Relaxed structures from a DFT study of interstitial Mo in Al8Mo3 (C2/m)

They can include metastable forms and reference structures, such as a clean host or a free molecule. Learned potentials proposed many of the starting structures, and made any amorphous part.

A periodic cell (Al72Mo28), relaxed in r2SCAN:
100
Lattice="0 10.8969 0 7.2788 0 9.8477 6.4837 -5.4485 -9.8477" pbc="T T T"
Al 5.771 -3.632 -8.06
Al 5.763 -0.011 -8.076
Al 5.763 3.644 -8.076
Al 7.625 1.817 -7.152
Al 7.645 -1.833 -7.124
Al 7.645 5.466 -7.124
Mo 4.965 -1.818 -6.473
Mo 4.969 1.817 -6.495
Mo 4.965 5.451 -6.473
Al 6.822 -3.632 -5.326
Al 6.819 -0.013 -5.348
Al 6.819 3.645 -5.348
Al 8.827 -1.814 -4.524
Al 4.256 0.009 -4.511
Al 8.727 1.816 -4.508
Al 4.256 3.624 -4.511
Al 8.827 5.447 -4.524
Al 4.255 7.265 -4.491
Mo 10.844 0.076 -3.493
Mo 10.844 3.557 -3.494
Mo 6.127 -1.809 -3.352
Mo 6.104 1.817 -3.368
Mo 6.127 5.442 -3.352
Mo 10.686 -3.632 -3.348
Al 8.013 -3.632 -2.719
Al 3.424 -1.807 -2.72
Al 7.991 0.027 -2.709
Al 3.44 1.816 -2.724
Al 7.991 3.606 -2.71
Al 3.424 5.44 -2.72
Al 9.85 -1.736 -1.815
Al 5.31 0.005 -1.768
Mo 9.903 1.817 -1.824
Al 5.31 3.628 -1.768
Al 9.85 5.368 -1.815
Al 5.308 7.265 -1.774
Al 7.269 -1.823 -0.881
Al 2.69 0.007 -0.884
Al 7.281 1.817 -0.883
Al 2.69 3.626 -0.884
Al 7.269 5.456 -0.881
Al 2.674 7.265 -0.897
Al 11.8 -3.632 -0.849
Al 11.774 -0.119 -0.809
Al 11.773 3.752 -0.809
Mo 13.751 -5.428 0.013
Mo 9.174 -3.632 -0.018
Mo 4.586 -1.81 -0.015
Mo 13.751 -1.836 0.013
Mo 4.584 1.817 -0.006
Mo 4.586 5.443 -0.015
Mo 9.14 -0.019 0.069
Mo 9.14 3.653 0.069
Mo 0.046 7.265 0.053
Al 11.088 1.816 0.839
Al 11.052 -1.857 0.937
Al 6.5 -0.012 0.869
Al 1.91 1.816 0.885
Al 6.5 3.645 0.869
Al 1.903 5.419 0.871
Al 11.052 5.49 0.937
Al 6.485 7.265 0.892
Al 1.903 9.111 0.871
Al 3.887 0.011 1.746
Al 8.489 1.817 1.747
Al 3.887 3.622 1.747
Al 3.789 7.265 1.667
Al 8.458 -1.826 1.76
Al 8.458 5.459 1.76
Al 10.363 0.01 2.709
Al 5.785 1.817 2.662
Al 10.363 3.623 2.709
Al 5.77 5.435 2.743
Al 5.77 9.095 2.743
Al 10.354 7.265 2.785
Mo 7.682 0.039 3.313
Mo 3.065 1.816 3.35
Mo 7.682 3.594 3.313
Mo 3.027 5.422 3.322
Mo 7.696 7.265 3.329
Mo 3.027 9.107 3.322
Al 4.519 7.265 4.202
Al 9.547 -1.788 4.515
Al 4.9 0.093 4.472
Al 9.551 1.816 4.497
Al 4.9 3.54 4.472
Al 9.547 5.421 4.515
Al 6.962 1.816 5.324
Al 7.015 4.977 5.321
Al 7.015 9.553 5.321
Al 6.432 7.265 5.474
Mo 8.832 0.035 6.507
Mo 8.832 3.598 6.507
Mo 8.817 7.265 6.489
Al 6.084 0.066 7.21
Al 6.083 3.566 7.21
Al 6.013 7.265 7.73
Al 8.011 1.816 8.118
Al 7.982 5.428 8.088
Al 7.982 9.102 8.089

A periodic cell (Al72Mo28), relaxed in r2SCAN:
100
Lattice="0 10.8969 0 7.2788 0 9.8477 6.4837 -5.4485 -9.8477" pbc="T T T"
Al 5.776 -3.657 -8.101
Al 5.939 0.171 -7.989
Al 5.884 3.477 -8.037
Al 7.8 -1.819 -7.776
Al 7.656 5.342 -7.229
Mo 7.901 1.877 -7.046
Mo 4.943 -1.807 -6.515
Mo 4.923 5.406 -6.52
Mo 4.805 1.858 -6.383
Al 7.323 -1.772 -5.542
Al 6.753 -4.079 -5.351
Al 6.662 0.508 -5.27
Al 6.728 3.61 -5.302
Al 4.164 0.022 -4.512
Al 4.165 3.643 -4.488
Al 8.874 5.425 -4.474
Al 4.218 7.235 -4.546
Al 8.864 1.869 -4.444
Al 9.222 -1.846 -4.24
Mo 6.08 -1.806 -3.358
Mo 10.71 0.024 -3.359
Mo 10.675 3.634 -3.382
Mo 10.723 -3.657 -3.317
Mo 6.05 1.864 -3.253
Mo 6.077 5.411 -3.324
Al 3.416 -1.821 -2.809
Al 7.989 -3.645 -2.724
Al 7.985 0.012 -2.721
Al 3.38 1.829 -2.695
Al 7.967 3.637 -2.67
Al 3.389 5.442 -2.734
Al 5.294 -0.005 -1.754
Al 5.306 7.266 -1.778
Al 9.97 -1.806 -1.679
Al 9.886 1.828 -1.744
Al 5.25 3.648 -1.719
Al 9.888 5.427 -1.741
Al 2.706 7.315 -0.994
Al 11.853 -3.658 -0.861
Al 7.278 -1.818 -0.899
Al 2.688 -0.083 -0.943
Al 11.875 0.045 -0.883
Al 7.257 1.812 -0.863
Al 11.859 3.61 -0.894
Al 7.258 5.461 -0.87
Al 2.641 3.655 -0.846
Mo 4.608 -1.815 -0.029
Mo 9.175 0.011 0.001
Mo 4.579 1.8 -0.004
Mo 9.165 3.631 0.008
Mo 4.596 5.466 -0.02
Mo 9.174 7.257 -0.002
Al 1.947 1.642 0.777
Al 1.952 5.681 0.789
Al 1.939 8.996 0.831
Al 11.118 -1.776 0.891
Al 6.514 -0.018 0.875
Al 11.108 1.821 0.904
Al 6.515 3.639 0.879
Al 11.098 5.401 0.882
Al 6.497 7.28 0.879
Al 8.477 -1.814 1.766
Al 3.916 0.005 1.766
Al 8.479 1.817 1.78
Al 3.98 3.619 1.768
Al 8.467 5.449 1.769
Al 3.891 7.273 1.793
Al 10.34 0.011 2.725
Al 5.777 1.794 2.691
Al 10.313 3.634 2.724
Al 5.753 5.465 2.71
Al 10.355 7.255 2.693
Al 5.765 9.089 2.726
Mo 7.64 0.001 3.349
Mo 7.642 7.264 3.342
Mo 2.97 1.844 3.356
Mo 7.614 3.636 3.353
Mo 2.967 5.329 3.391
Mo 3.117 9.156 3.4
Al 9.507 -1.828 4.477
Al 4.955 0.034 4.503
Al 9.493 1.829 4.511
Al 5.024 3.598 4.47
Al 9.492 5.45 4.498
Al 4.933 7.273 4.508
Al 6.942 1.8 5.342
Al 6.927 5.461 5.331
Al 6.94 9.085 5.316
Mo 8.798 7.267 6.444
Mo 8.793 -0.005 6.469
Mo 8.775 3.633 6.495
Al 6.105 -0.018 7.12
Al 6.123 3.628 7.136
Al 6.107 7.282 7.104
Al 7.991 5.459 8.04
Al 7.981 9.086 8.023
Al 7.986 1.793 8.076
Mo 7.302 7.283 9.689
Mo 7.251 3.641 9.788
Mo 7.272 10.855 9.829

A periodic cell (Al72Mo28), relaxed in r2SCAN:
100
Lattice="0 10.8969 0 7.2788 0 9.8477 6.4837 -5.4485 -9.8477" pbc="T T T"
Mo 6.488 -1.804 -9.837
Al 5.781 -3.627 -8.106
Al 5.802 3.573 -8.075
Al 5.894 0.099 -7.996
Al 7.68 -1.849 -7.202
Al 7.652 5.402 -7.096
Mo 7.738 2.068 -6.762
Mo 4.958 -1.818 -6.509
Mo 4.858 5.511 -6.531
Mo 4.769 1.795 -6.437
Al 6.195 3.72 -5.518
Al 6.781 -3.597 -5.379
Al 6.758 -0.113 -5.401
Al 8.282 3.509 -4.553
Al 8.846 -1.847 -4.53
Al 4.198 -0.029 -4.527
Al 8.937 1.227 -4.512
Al 3.991 3.644 -4.484
Al 8.936 5.818 -4.511
Al 4.22 7.275 -4.533
Mo 6.204 1.85 -3.463
Mo 6.107 -1.831 -3.375
Mo 10.67 3.648 -3.382
Mo 6.169 5.418 -3.396
Mo 10.72 -3.607 -3.334
Mo 10.74 -0.05 -3.334
Al 7.992 -3.58 -2.66
Al 3.404 -1.821 -2.737
Al 3.39 1.796 -2.7
Al 3.397 5.481 -2.712
Al 7.981 -0.097 -2.606
Al 7.951 3.677 -2.272
Al 5.278 0.008 -1.836
Al 9.904 1.792 -1.769
Al 5.24 3.634 -1.824
Al 5.263 7.261 -1.808
Al 9.923 -1.822 -1.721
Al 9.929 5.476 -1.737
Al 11.87 -3.623 -0.865
Al 2.673 -0.037 -0.886
Al 11.888 0.015 -0.87
Al 11.856 3.619 -0.886
Al 2.66 3.671 -0.862
Al 2.681 7.279 -0.891
Al 7.23 -1.842 -0.846
Al 7.239 1.732 -0.847
Al 7.226 5.568 -0.822
Mo 9.169 -3.616 0.003
Mo 4.608 -1.81 -0.025
Mo 9.17 -0.008 -0.007
Mo 4.601 1.818 -0.047
Mo 9.174 3.634 0.006
Mo 13.756 5.441 -0.007
Mo 4.596 5.465 -0.029
Al 6.514 3.64 0.849
Al 11.115 -1.784 0.888
Al 6.503 -0.018 0.897
Al 1.91 1.788 0.858
Al 11.086 1.803 0.896
Al 11.086 5.447 0.874
Al 6.465 7.287 0.932
Al 1.903 9.038 0.911
Al 1.905 5.56 0.959
Al 3.901 0.044 1.68
Al 3.906 3.619 1.701
Al 8.467 -1.81 1.775
Al 8.482 1.809 1.773
Al 8.462 5.462 1.77
Al 3.851 7.249 1.791
Al 10.324 -0.031 2.719
Al 5.794 1.834 2.695
Al 10.293 3.647 2.707
Al 5.764 5.42 2.719
Al 10.325 7.302 2.694
Al 5.798 9.098 2.736
Mo 3.095 1.82 3.3
Mo 7.65 3.635 3.343
Mo 3.14 5.296 3.342
Mo 3.244 9.185 3.317
Mo 7.652 0.008 3.362
Mo 7.649 7.269 3.365
Al 9.493 -1.827 4.512
Al 5.007 0.058 4.493
Al 9.489 1.783 4.492
Al 4.959 3.603 4.493
Al 9.479 5.506 4.49
Al 4.976 7.258 4.501
Al 6.948 1.833 5.335
Al 6.936 5.437 5.342
Al 6.938 9.086 5.347
Mo 8.799 -0.005 6.5
Mo 8.807 3.64 6.499
Mo 8.794 7.272 6.495
Al 6.107 0.008 7.123
Al 6.133 3.627 7.136
Al 6.101 7.267 7.12
Al 7.998 1.817 8.094
Al 7.993 5.456 8.088
Al 7.984 9.085 8.075
Mo 7.294 7.277 9.797

A periodic cell (Al72Mo28), relaxed in r2SCAN:
100
Lattice="0 10.8969 0 7.2788 0 9.8477 6.4837 -5.4485 -9.8477" pbc="T T T"
Al 5.736 -3.626 -8.132
Al 5.778 0.019 -8.099
Al 5.808 3.651 -8.079
Al 7.667 -1.771 -7.154
Al 7.668 1.787 -7.191
Al 7.706 5.464 -6.962
Mo 4.91 -1.77 -6.528
Mo 4.978 1.834 -6.49
Mo 4.936 5.465 -6.5
Al 6.436 -3.477 -5.527
Al 6.801 0.035 -5.334
Al 6.731 3.568 -5.309
Mo 9.047 4.626 -4.656
Al 8.857 -1.592 -4.512
Al 4.224 0.009 -4.519
Al 8.855 1.785 -4.532
Al 4.211 3.645 -4.509
Al 4.134 7.268 -4.468
Al 8.404 -4.033 -4.395
Mo 10.704 -3.561 -3.361
Mo 6.125 -1.797 -3.35
Mo 10.71 0.017 -3.345
Mo 6.063 1.788 -3.344
Mo 10.824 3.519 -3.345
Mo 6.138 5.504 -3.346
Al 3.394 -1.779 -2.719
Al 7.988 0.046 -2.7
Al 3.393 1.815 -2.735
Al 7.92 3.56 -2.658
Al 3.407 5.429 -2.709
Al 7.87 -3.505 -2.214
Al 9.804 5.42 -1.895
Al 5.234 0.012 -1.78
Al 5.267 3.623 -1.804
Al 5.201 7.286 -1.809
Al 9.909 -1.775 -1.728
Al 9.912 1.792 -1.713
Al 11.835 -3.64 -0.901
Al 2.661 0.017 -0.875
Al 11.871 0.004 -0.866
Al 7.241 1.788 -0.857
Al 2.67 3.605 -0.889
Al 11.871 3.639 -0.88
Al 2.664 7.281 -0.896
Al 7.209 -1.629 -0.784
Al 7.242 5.358 -0.837
Mo 4.611 5.423 -0.053
Mo 9.182 -3.629 0.016
Mo 4.598 -1.807 -0.026
Mo 0.006 0.007 -0.003
Mo 9.175 0.021 0.034
Mo 4.587 1.823 0.007
Mo 9.18 3.619 0.001
Mo 0.013 7.258 -0.005
Al 1.916 5.444 0.846
Al 6.535 7.269 0.843
Al 11.078 -1.801 0.879
Al 1.911 1.808 0.92
Al 11.103 1.831 0.893
Al 6.505 3.596 0.898
Al 11.092 5.438 0.87
Al 1.929 9.095 0.884
Al 6.456 0.053 0.964
Al 3.943 7.187 1.645
Al 3.891 3.668 1.717
Al 8.464 -1.8 1.789
Al 3.846 -0.005 1.81
Al 8.474 1.823 1.792
Al 8.488 5.437 1.76
Al 10.335 0.03 2.727
Al 10.357 3.629 2.726
Al 5.809 5.443 2.691
Al 10.33 7.27 2.715
Al 5.779 9.039 2.708
Al 5.755 1.859 2.756
Mo 3.178 8.88 3.23
Mo 3.111 1.94 3.34
Mo 3.088 5.466 3.324
Mo 7.682 7.246 3.346
Mo 7.636 0.012 3.379
Mo 7.667 3.64 3.356
Al 9.501 -1.788 4.503
Al 4.97 0.039 4.499
Al 9.503 1.825 4.515
Al 4.953 3.694 4.507
Al 9.52 5.439 4.499
Al 4.994 7.182 4.482
Al 6.968 5.441 5.325
Al 6.934 1.842 5.352
Al 6.944 9.05 5.351
Mo 8.798 0.012 6.49
Mo 8.804 3.632 6.489
Mo 8.825 7.26 6.486
Al 6.102 0.007 7.124
Al 6.111 3.657 7.128
Al 6.165 7.213 7.148
Al 7.978 1.818 8.079
Al 8.011 5.442 8.082
Al 7.972 9.087 8.063
Mo 7.278 3.64 9.843

A periodic cell (Al72Mo28), relaxed in r2SCAN:
100
Lattice="0 10.8969 0 7.2788 0 9.8477 6.4837 -5.4485 -9.8477" pbc="T T T"
Al 5.778 -3.66 -8.101
Al 5.781 0.023 -8.099
Al 5.744 3.637 -8.129
Al 7.771 -1.828 -7.724
Al 7.676 1.895 -7.224
Al 7.662 5.38 -7.212
Mo 4.958 -1.819 -6.502
Mo 4.936 1.855 -6.513
Mo 4.933 5.414 -6.509
Al 7.331 -1.808 -5.488
Al 6.739 -4.086 -5.327
Al 6.75 0.474 -5.335
Al 6.809 3.621 -5.327
Al 4.221 0.025 -4.527
Al 8.872 1.86 -4.479
Al 4.216 3.636 -4.506
Al 8.841 5.396 -4.465
Al 4.215 7.235 -4.52
Al 9.253 -1.799 -4.237
Mo 10.74 -3.653 -3.382
Mo 10.693 3.618 -3.409
Mo 6.07 -1.825 -3.335
Mo 10.739 0.033 -3.34
Mo 6.079 1.86 -3.314
Mo 6.088 5.409 -3.305
Al 3.418 -1.815 -2.788
Al 7.995 -3.633 -2.716
Al 7.992 0.008 -2.736
Al 3.399 1.825 -2.729
Al 7.981 3.626 -2.66
Al 3.393 5.437 -2.722
Al 5.31 -0.001 -1.772
Al 9.869 1.83 -1.752
Al 9.891 5.435 -1.751
Al 9.956 -1.82 -1.688
Al 5.269 3.638 -1.725
Al 5.305 7.257 -1.744
Al 2.713 -0.042 -0.956
Al 11.847 -3.649 -0.89
Al 7.279 -1.815 -0.891
Al 11.854 0.024 -0.878
Al 7.263 1.806 -0.869
Al 2.662 3.619 -0.864
Al 11.832 3.623 -0.897
Al 7.259 5.453 -0.851
Al 2.703 7.321 -0.942
Mo 4.599 -1.8 -0.018
Mo 9.177 0.006 0.013
Mo 4.604 1.785 -0.049
Mo 9.159 3.631 0.028
Mo 4.574 5.457 0.013
Mo 9.165 7.256 0.022
Al 1.991 1.649 0.816
Al 1.956 5.591 0.789
Al 11.094 -1.819 0.887
Al 6.51 -0.008 0.872
Al 11.069 1.824 0.878
Al 6.49 3.602 0.892
Al 11.064 5.443 0.873
Al 6.492 7.298 0.89
Al 1.967 9.106 0.85
Al 8.478 -1.826 1.77
Al 8.468 1.822 1.78
Al 3.942 3.567 1.789
Al 8.449 5.448 1.767
Al 3.905 7.292 1.802
Al 3.973 0.034 1.874
Al 10.35 0.006 2.707
Al 10.322 3.64 2.713
Al 5.755 5.461 2.673
Al 10.347 7.248 2.71
Al 5.782 1.769 2.783
Al 5.782 9.105 2.771
Mo 7.697 -0.005 3.329
Mo 7.633 3.653 3.349
Mo 7.651 7.245 3.341
Mo 2.967 5.4 3.367
Mo 3.052 9.098 3.419
Mo 2.919 1.863 3.472
Al 9.534 -1.817 4.47
Al 9.521 1.824 4.487
Al 5.031 3.674 4.473
Al 9.5 5.439 4.502
Al 4.938 7.227 4.502
Mo 5.022 -0.012 4.66
Al 6.96 1.833 5.312
Al 6.939 5.47 5.33
Al 6.964 9.045 5.29
Mo 8.801 -0.005 6.451
Mo 8.779 3.621 6.488
Mo 8.796 7.28 6.465
Al 6.131 3.64 7.142
Al 6.116 7.279 7.13
Al 6.109 -0.022 7.162
Al 8.008 1.795 8.072
Al 7.995 5.467 8.059
Al 7.999 9.084 8.059
Mo 7.265 3.629 9.787
Mo 7.284 7.292 9.824
Mo 7.282 10.876 9.823

A periodic cell (Al72Mo28), relaxed in r2SCAN:
100
Lattice="0 10.8969 0 7.2788 0 9.8477 6.4837 -5.4485 -9.8477" pbc="T T T"
Mo 6.479 -1.804 -9.83
Mo 6.478 1.801 -9.821
Mo 6.485 5.442 -9.817
Al 5.778 -3.629 -8.068
Al 5.779 -0.002 -8.053
Al 5.777 3.624 -8.061
Al 7.646 -1.808 -7.121
Al 7.646 1.806 -7.119
Al 7.635 5.447 -7.141
Mo 4.964 -1.819 -6.482
Mo 4.961 1.813 -6.478
Mo 4.962 5.447 -6.489
Al 6.812 -3.621 -5.35
Al 6.812 0 -5.334
Al 6.811 3.619 -5.348
Al 8.799 -1.817 -4.514
Al 4.237 -0.004 -4.498
Al 8.806 1.817 -4.519
Al 4.241 3.627 -4.515
Al 8.714 5.45 -4.507
Al 4.247 7.266 -4.516
Mo 10.777 -3.635 -3.375
Mo 6.118 -1.823 -3.367
Mo 10.68 0.006 -3.351
Mo 6.114 1.82 -3.367
Mo 10.778 3.65 -3.379
Mo 6.133 5.448 -3.371
Al 7.997 -3.624 -2.724
Al 3.447 -1.857 -2.698
Al 7.988 0.002 -2.733
Al 3.438 1.849 -2.704
Al 7.995 3.622 -2.726
Al 3.439 5.45 -2.728
Al 9.847 -1.818 -1.805
Al 5.265 -0.001 -1.798
Al 9.848 1.823 -1.805
Al 5.307 3.639 -1.779
Al 9.844 5.449 -1.81
Al 5.313 7.255 -1.776
Al 7.253 -1.809 -0.909
Al 7.252 1.809 -0.909
Al 2.694 3.634 -0.872
Al 7.261 5.446 -0.897
Al 2.699 7.258 -0.868
Al 11.825 -3.564 -0.818
Al 2.692 -0.004 -0.85
Al 11.804 0.016 -0.797
Al 11.824 3.549 -0.815
Mo 9.191 -3.644 -0.04
Mo 9.182 -0.001 -0.037
Mo 4.588 1.827 -0.016
Mo 9.188 3.642 -0.038
Mo 4.595 5.448 -0.006
Mo 4.592 9.065 -0.013
Al 6.481 -0.001 0.845
Al 11.083 -1.809 0.918
Al 1.909 1.828 0.881
Al 11.075 1.811 0.93
Al 6.496 3.617 0.862
Al 1.92 5.447 0.895
Al 11.1 5.443 0.88
Al 6.498 7.279 0.86
Al 1.911 9.064 0.887
Al 8.486 -1.874 1.666
Al 3.848 -0.001 1.727
Al 8.475 1.864 1.672
Al 8.496 5.45 1.718
Al 3.896 3.629 1.758
Al 3.898 7.267 1.761
Al 10.367 -0.003 2.718
Al 10.36 3.633 2.75
Al 5.787 5.452 2.654
Al 10.366 7.261 2.74
Al 5.774 1.792 2.782
Al 5.772 9.1 2.773
Mo 7.753 -0.017 3.125
Mo 3.027 1.83 3.34
Mo 7.684 3.679 3.293
Mo 3.054 5.45 3.345
Mo 7.683 7.228 3.298
Mo 3.028 9.065 3.341
Al 4.571 -0.005 4.392
Al 9.488 -1.791 4.508
Al 9.467 1.775 4.511
Al 4.814 3.739 4.452
Al 9.533 5.455 4.504
Al 4.848 7.177 4.466
Mo 6.843 0.065 5.277
Al 6.939 5.451 5.332
Al 6.861 2.467 5.37
Al 6.903 8.546 5.37
Mo 8.832 3.677 6.511
Mo 8.833 7.226 6.511
Mo 8.897 -0.026 6.585
Al 6.071 3.755 7.308
Al 6.082 7.159 7.267
Al 6.012 -0.014 7.518
Al 7.959 1.83 8.073
Al 8.047 5.452 8.143
Al 7.975 9.046 8.101

A periodic cell (Al72Mo28), relaxed in r2SCAN:
100
Lattice="0 10.8969 0 7.2788 0 9.8477 6.4837 -5.4485 -9.8477" pbc="T T T"
Al 5.68 3.704 -8.151
Al 5.778 -3.578 -8.119
Al 5.753 0.02 -8.071
Al 7.653 1.836 -7.297
Al 7.706 5.518 -7.27
Al 7.655 -1.8 -7.09
Mo 4.778 5.597 -6.591
Mo 4.97 -1.795 -6.487
Mo 4.981 1.906 -6.453
Al 6.322 4.238 -5.567
Al 6.804 -3.634 -5.351
Al 6.882 0.064 -5.309
Mo 7.827 2.724 -4.924
Al 8.849 -1.816 -4.496
Al 4.252 -0.011 -4.496
Al 8.771 5.384 -4.539
Al 4.207 7.321 -4.521
Al 4.121 3.602 -4.438
Al 9.331 1.209 -4.281
Mo 10.683 -3.654 -3.36
Mo 6.109 -1.819 -3.351
Mo 10.672 3.541 -3.395
Mo 6.079 5.468 -3.354
Mo 10.874 -0.15 -3.256
Mo 6.058 1.76 -3.291
Al 7.997 -3.65 -2.757
Al 3.392 -1.81 -2.717
Al 3.399 1.783 -2.697
Al 3.402 5.48 -2.732
Al 7.946 -0.07 -2.578
Al 8 3.612 -2.551
Al 5.271 3.631 -1.765
Al 9.9 5.427 -1.776
Al 5.264 7.27 -1.771
Al 9.875 -1.872 -1.729
Al 5.256 -0.033 -1.737
Al 9.972 1.744 -1.697
Al 11.847 -3.639 -0.895
Al 7.239 -1.879 -0.86
Al 2.663 0.01 -0.884
Al 2.686 3.647 -0.911
Al 11.837 3.626 -0.907
Al 7.242 5.479 -0.87
Al 2.67 7.264 -0.881
Al 11.902 -0.027 -0.838
Al 7.24 1.787 -0.846
Mo 9.177 -0.027 0.023
Mo 4.582 1.819 0.006
Mo 0.013 3.641 -0.004
Mo 9.152 3.618 -0.014
Mo 4.585 5.448 0
Mo 0.017 7.278 0.014
Mo 9.156 7.255 0.004
Mo 4.587 9.077 -0.006
Al 11.03 5.475 0.838
Al 1.929 9.109 0.846
Al 11.085 -1.81 0.895
Al 6.506 -0.01 0.884
Al 11.095 1.822 0.907
Al 1.93 1.878 0.861
Al 6.499 3.632 0.881
Al 1.927 5.417 0.87
Al 6.483 7.249 0.911
Al 3.913 0.032 1.737
Al 8.445 -1.815 1.772
Al 8.468 1.807 1.768
Al 3.905 3.626 1.771
Al 8.462 5.447 1.782
Al 3.898 7.265 1.765
Al 10.368 0.008 2.746
Al 5.777 1.809 2.717
Al 10.308 3.643 2.721
Al 5.767 5.416 2.732
Al 10.282 7.339 2.706
Al 5.77 9.113 2.697
Mo 3.111 9.136 3.291
Mo 7.658 0.003 3.357
Mo 3.06 1.818 3.351
Mo 7.651 3.616 3.351
Mo 3.09 5.428 3.354
Mo 7.629 7.27 3.367
Al 5.048 7.294 4.438
Al 9.503 -1.785 4.522
Al 4.917 0.01 4.496
Al 9.51 1.804 4.507
Al 4.962 3.575 4.521
Al 9.495 5.498 4.494
Al 6.946 1.784 5.326
Al 6.938 9.092 5.341
Al 6.953 5.398 5.354
Mo 8.79 -0.004 6.49
Mo 8.819 3.626 6.481
Mo 8.797 7.28 6.497
Al 6.08 -0.009 7.102
Al 6.166 3.557 7.142
Al 6.139 7.253 7.127
Al 8.003 1.814 8.075
Al 7.986 5.45 8.066
Al 7.98 9.089 8.08
Mo 7.27 0.026 9.825

A periodic cell (Al72Mo28), relaxed in r2SCAN:
100
Lattice="0 10.8969 0 7.2788 0 9.8477 6.4837 -5.4485 -9.8477" pbc="T T T"
Al 5.774 -3.596 -8.088
Al 5.759 0.009 -8.102
Al 5.843 3.653 -8.034
Al 7.674 -1.779 -7.158
Al 7.632 1.772 -7.176
Al 7.662 5.499 -7.173
Mo 4.955 -1.79 -6.499
Mo 4.962 1.822 -6.496
Mo 4.971 5.485 -6.492
Al 6.703 -3.494 -5.385
Al 6.814 0.003 -5.359
Al 6.865 3.631 -5.37
Al 8.838 -1.82 -4.536
Al 4.246 0.013 -4.526
Al 8.862 1.758 -4.541
Al 4.28 3.652 -4.528
Mo 10.368 4.274 -4.549
Al 8.527 5.879 -4.511
Al 4.209 7.301 -4.501
Mo 10.672 -3.538 -3.374
Mo 6.068 -1.774 -3.356
Mo 6.14 1.836 -3.37
Mo 6.106 5.515 -3.375
Mo 10.694 -0.037 -3.347
Al 7.939 -0.062 -2.787
Al 3.419 1.831 -2.764
Mo 10.957 3.148 -2.814
Al 8.066 3.669 -2.797
Al 3.383 -1.779 -2.73
Al 3.444 5.458 -2.739
Al 7.967 -3.501 -2.609
Al 9.946 5.407 -1.87
Al 5.258 0.027 -1.783
Al 5.32 3.661 -1.808
Al 5.286 7.301 -1.772
Al 9.886 -1.784 -1.728
Al 9.57 1.602 -1.699
Al 11.844 -3.622 -0.911
Al 2.647 0.024 -0.914
Al 11.833 0.018 -0.863
Al 7.186 1.82 -0.859
Al 2.707 3.625 -0.908
Al 7.307 5.485 -0.938
Al 2.679 7.291 -0.915
Al 7.223 -1.763 -0.845
Al 11.937 3.742 -0.659
Mo 9.168 -3.608 -0.017
Mo 4.57 -1.791 -0.016
Mo 0.018 0.053 0.017
Mo 4.601 1.849 -0.018
Mo 0.006 3.64 -0.007
Mo 9.191 3.657 -0.004
Mo 4.606 5.462 -0.04
Mo 9.142 -0.05 0.084
Al 6.553 3.746 0.808
Al 1.894 9.091 0.813
Al 11.078 -1.824 0.891
Al 6.482 -0.029 0.924
Al 11.087 1.816 0.882
Al 1.913 1.85 0.864
Al 1.919 5.454 0.851
Al 11.081 5.541 0.922
Al 6.495 7.297 0.897
Al 3.848 0.022 1.741
Al 3.866 3.674 1.711
Al 8.495 5.496 1.748
Al 3.897 7.237 1.706
Al 8.443 -1.82 1.813
Al 8.502 1.854 1.751
Al 5.837 1.974 2.483
Al 10.347 0.008 2.716
Al 10.389 3.665 2.687
Al 5.772 5.45 2.703
Al 10.347 7.301 2.767
Al 5.704 9.132 2.864
Mo 2.955 9.006 3.179
Mo 3.094 1.87 3.319
Mo 7.701 3.685 3.308
Mo 3.071 5.447 3.323
Mo 7.68 0.082 3.352
Mo 7.633 7.276 3.377
Al 5.244 0.606 4.394
Al 9.496 -1.785 4.518
Al 9.577 1.851 4.475
Al 4.949 3.625 4.487
Al 9.555 5.448 4.496
Al 4.942 7.157 4.554
Al 6.996 5.353 5.268
Al 7.091 1.986 5.368
Al 6.906 9.052 5.367
Mo 8.772 0.02 6.47
Mo 8.841 3.637 6.48
Mo 8.853 7.245 6.481
Al 6.045 0.023 7.062
Al 6.321 7.008 7.093
Al 6.104 3.685 7.157
Al 7.857 9.087 8.002
Al 7.976 1.831 8.07
Al 8.108 5.42 8.123
Mo 7.278 7.255 9.83
